Relaxed surfaces of HfTiN2 (P4/mmm)

Miller indices refer to the conventional cell with roughly a = 3.1 Å, c = 4.4 Å. A slab's termination, or an adsorbate's site, needn't be the most stable one. Unless it was free, the lattice is the bulk crystal's, which may come from another functional.

A (110) slab (4 Hf, 8 N and 4 Ti atoms), relaxed in r2SCAN:
16
Lattice="4.3949 0 0 0 4.4069 0 0 0 21.6103" pbc="T T F"
N 0 2.203 7.449
N 2.197 0 7.52
Hf 0 0 7.561
Ti 2.197 2.203 7.711
N 0 0 9.633
Hf 0 2.203 9.734
N 2.197 2.203 9.694
Ti 2.197 0 9.808
Ti 2.197 2.203 11.802
Hf 0 0 11.876
N 2.197 0 11.917
N 0 2.203 11.977
Ti 2.197 0 13.899
Hf 0 2.203 14.049
N 2.197 2.203 14.09
N 0 0 14.161

A (110) slab with OH added as an adsorbate (1 H, 8 Hf, 16 N, 1 O and 8 Ti atoms), relaxed in r2SCAN with the first 16 atoms held:
34
Lattice="4.3949 4.4069 0 -4.3949 4.4069 0 0 0 21.6103" pbc="T T F"
N 0 2.203 6.199
N 0 6.61 6.199
Hf 0 0 6.311
N -2.197 4.407 6.27
Hf 0 4.407 6.311
N 2.197 4.407 6.27
Ti -2.197 2.203 6.461
Ti 2.197 2.203 6.461
N 0 0 8.383
N -2.197 2.203 8.444
N 2.197 2.203 8.444
N 0 4.407 8.383
Hf 0 2.203 8.484
Hf 0 6.61 8.484
Ti -2.197 4.407 8.558
Ti 2.197 4.407 8.558
Hf 0 0.038 10.631
Ti -2.152 2.204 10.589
Ti 2.152 2.204 10.588
Hf 0 4.37 10.629
N -2.198 4.408 10.671
N 2.198 4.408 10.671
N 0 6.611 10.743
N 0 2.204 10.761
Ti -2.196 4.407 12.644
Ti 2.196 4.408 12.644
N -2.195 6.612 12.798
Hf 0 6.611 12.795
N 2.195 6.612 12.798
N 0 4.416 12.862
N 0 8.807 12.865
Hf 0 2.205 13.171
O 0 2.221 15.121
H 0.009 1.721 15.932

A (110) slab (8 Hf, 16 N and 8 Ti atoms), relaxed in r2SCAN with the first 16 atoms held:
32
Lattice="4.3949 4.4069 0 -4.3949 4.4069 0 0 0 21.6103" pbc="T T F"
N 0 2.203 6.199
N 0 6.61 6.199
Hf 0 0 6.311
N -2.197 4.407 6.27
Hf 0 4.407 6.311
N 2.197 4.407 6.27
Ti -2.197 2.203 6.461
Ti 2.197 2.203 6.461
N 0 0 8.383
N -2.197 2.203 8.444
N 2.197 2.203 8.444
N 0 4.407 8.383
Hf 0 2.203 8.484
Hf 0 6.61 8.484
Ti -2.197 4.407 8.558
Ti 2.197 4.407 8.558
Ti -2.197 2.204 10.544
Ti 2.197 2.203 10.544
Hf 0 0 10.627
Hf 0 4.407 10.627
N 0 2.203 10.743
N -2.198 4.407 10.682
N 2.197 4.407 10.682
N 0 6.61 10.743
Ti -2.197 4.406 12.651
Ti 2.198 4.408 12.651
N -2.197 2.203 12.847
Hf 0 2.203 12.806
N 2.197 2.203 12.848
Hf 0 6.61 12.806
N 0 0 12.911
N 0 4.406 12.911
